Relaxed surfaces of Mo3Ge2Si4 (Fmmm)

Miller indices refer to the conventional cell with roughly a = 4.6 Å, b = 13.8 Å, c = 7.9 Å. A slab's termination, or an adsorbate's site, needn't be the most stable one. Unless it was free, the lattice is the bulk crystal's, which may come from another functional.

A (010) slab (4 Ge, 6 Mo and 8 Si atoms), relaxed in r2SCAN with the first 6 atoms held:
18
Lattice="4.5877 0 0 -2.2938 3.9696 0 0 0 26.017" pbc="T T F"
Mo 0 0 11.847
Si 2.294 1.289 11.849
Si 0 2.68 11.849
Mo 2.294 0 14.169
Ge 0 1.315 14.169
Ge 2.294 2.655 14.169
Ge 2.294 1.292 7.256
Ge 0 2.678 7.256
Mo 0 0 7.431
Mo 2.294 0 9.636
Si 0 1.297 9.585
Si 2.294 2.672 9.585
Mo 0 0 16.477
Si 2.294 1.288 16.508
Si 0 2.682 16.508
Mo 2.294 0 18.647
Si 0 1.283 18.716
Si 2.294 2.687 18.716

A (001) slab (6 Ge, 9 Mo and 12 Si atoms), relaxed in r2SCAN:
27
Lattice="4.5877 0 0 -2.2938 6.8785 0 0 0 25.1493" pbc="T T F"
Ge 0 0 7.102
Si 2.294 2.263 7.505
Si 0 4.616 7.505
Mo 2.294 0 8.584
Mo 0 2.325 8.663
Mo 2.294 4.554 8.663
Ge 0 0 9.859
Si 2.294 2.328 9.948
Si 0 4.551 9.948
Ge 2.294 0 11.244
Si 0 2.307 11.276
Si 2.294 4.571 11.276
Mo 0 0 12.575
Mo 2.294 2.326 12.575
Mo 0 4.553 12.575
Ge 2.294 0 13.906
Si 0 2.307 13.873
Si 2.294 4.571 13.873
Si 2.294 2.328 15.201
Si 0 4.551 15.201
Ge 0 0 15.291
Mo 0 2.325 16.486
Mo 2.294 4.554 16.486
Mo 2.294 0 16.565
Si 2.294 2.263 17.644
Si 0 4.616 17.644
Ge 0 0 18.048

A (100) slab (10 Ge, 15 Mo and 20 Si atoms), relaxed in r2SCAN:
45
Lattice="7.9418 0 0 3.9734 6.8763 0 0 0 23.7554" pbc="T T F"
Ge 6.603 2.32 7.122
Ge 5.312 4.557 7.122
Mo 0 0 7.352
Si 2.653 0.059 7.373
Si 1.378 2.268 7.373
Mo 3.924 2.265 7.422
Mo 7.991 4.612 7.422
Si 10.537 4.608 7.373
Si 9.262 6.818 7.373
Ge 7.28 1.147 9.539
Ge 4.635 5.729 9.539
Mo 2.01 1.16 9.634
Si 4.599 1.167 9.581
Si 3.311 3.398 9.581
Mo 5.958 3.438 9.559
Si 8.604 3.478 9.581
Si 7.316 5.709 9.581
Mo 9.905 5.716 9.634
Mo 0 0 11.878
Si 2.659 0.029 11.878
Si 1.355 2.288 11.878
Mo 3.956 2.283 11.878
Ge 6.618 2.294 11.878
Ge 5.297 4.583 11.878
Mo 7.959 4.593 11.878
Si 10.56 4.589 11.878
Si 9.256 6.847 11.878
Mo 2.01 1.16 14.122
Mo 9.905 5.716 14.122
Ge 7.28 1.147 14.216
Si 4.599 1.167 14.174
Si 3.311 3.398 14.174
Mo 5.958 3.438 14.196
Si 8.604 3.478 14.174
Ge 4.635 5.729 14.216
Si 7.316 5.709 14.174
Mo 3.924 2.265 16.333
Mo 7.991 4.612 16.333
Mo 0 0 16.404
Si 2.653 0.059 16.382
Si 1.378 2.268 16.382
Si 10.537 4.608 16.382
Si 9.262 6.818 16.382
Ge 6.603 2.32 16.633
Ge 5.312 4.557 16.633

A (131) slab (8 Ge, 12 Mo and 16 Si atoms), relaxed in r2SCAN:
36
Lattice="4.5847 0 0 -1.1417 9.1003 0 0 0 25.6502" pbc="T T F"
Ge 1.102 4.907 7.298
Si -0.162 1.697 7.505
Si 2.187 7.82 7.566
Mo 2.221 0.834 8.412
Mo 3.408 3.955 8.376
Mo -0.064 6.961 8.436
Ge 1.146 3.08 9.213
Si 2.286 6.047 9.33
Si 3.44 9.072 9.333
Ge 3.431 2.189 10.3
Si -0.034 5.215 10.308
Si 1.112 8.216 10.306
Mo 1.134 1.309 11.342
Mo 3.421 7.337 11.334
Mo 2.282 4.356 11.355
Ge 3.431 0.436 12.328
Si 0.022 3.482 12.343
Si 1.156 6.464 12.323
Si 2.275 2.631 13.327
Si 3.409 5.614 13.307
Ge 0 8.66 13.322
Mo 0.01 1.758 14.316
Mo 1.149 4.739 14.295
Mo 2.297 7.786 14.308
Si 2.319 0.879 15.344
Si 3.465 3.881 15.342
Ge 0 6.907 15.35
Si 4.576 0.024 16.318
Si 1.145 3.049 16.321
Ge 2.285 6.015 16.437
Mo 3.495 2.134 17.215
Mo 1.21 8.261 17.239
Mo 0.023 5.141 17.274
Si 1.244 1.276 18.085
Si 3.593 7.399 18.146
Ge 2.329 4.189 18.352

A (010) slab (16 Ge, 24 Mo and 32 Si atoms), relaxed in r2SCAN:
72
Lattice="4.5847 0 0 0.0118 15.8888 0 0 0 28.3371" pbc="T T F"
Ge 2.285 1.325 7.322
Ge 0.012 10.609 7.306
Ge 4.588 13.289 7.312
Ge 2.301 14.534 7.317
Mo 4.541 0.019 7.446
Mo 2.337 11.913 7.437
Si 3.414 11.227 9.546
Si 3.468 0.695 9.56
Mo 1.159 1.999 9.636
Si 1.191 4.649 9.635
Si 1.112 7.261 9.627
Si 3.487 8.574 9.639
Mo 1.139 9.918 9.618
Si 1.166 12.571 9.593
Mo 3.446 13.905 9.64
Si 1.141 15.24 9.601
Si 3.398 3.338 9.656
Mo 3.444 5.953 9.722
Mo 0.001 0.016 11.849
Si 2.267 1.354 11.82
Si 2.267 9.272 11.838
Si 0.033 10.562 11.802
Mo 2.298 11.901 11.834
Si 4.568 13.252 11.843
Si 2.326 14.557 11.846
Si 0.032 2.644 11.859
Mo 2.294 3.983 11.885
Si 4.564 5.311 11.857
Si 2.323 6.602 11.853
Mo 0.007 7.93 11.869
Ge 3.448 11.253 14.141
Ge 1.161 12.574 14.15
Ge 3.442 0.658 14.168
Mo 1.146 1.987 14.186
Ge 3.436 3.315 14.187
Ge 1.149 4.636 14.196
Mo 3.442 5.96 14.185
Ge 1.15 7.281 14.177
Ge 3.446 8.608 14.16
Mo 1.154 9.929 14.152
Mo 3.45 13.901 14.152
Ge 1.155 15.231 14.169
Si 2.271 1.332 16.491
Si 0.028 2.637 16.494
Mo 2.299 3.987 16.503
Si 4.564 5.327 16.535
Si 2.329 6.617 16.499
Mo 4.59 7.959 16.468
Si 2.274 9.287 16.484
Si 0.033 10.578 16.48
Mo 2.302 11.905 16.452
Si 4.565 13.244 16.478
Si 2.329 14.535 16.517
Mo 4.596 15.872 16.488
Mo 1.153 9.936 18.615
Si 3.456 0.649 18.737
Mo 1.15 1.983 18.697
Si 3.431 3.318 18.744
Mo 3.458 5.971 18.719
Si 1.109 7.314 18.698
Si 3.485 8.627 18.71
Si 3.405 11.24 18.702
Si 1.199 12.551 18.681
Mo 3.438 13.89 18.701
Si 1.182 4.661 18.791
Si 1.129 15.194 18.777
Mo 2.26 3.975 20.9
Mo 0.055 15.87 20.891
Ge 2.296 1.355 21.02
Ge 0.009 2.6 21.025
Ge 4.584 5.28 21.031
Ge 2.312 14.564 21.015
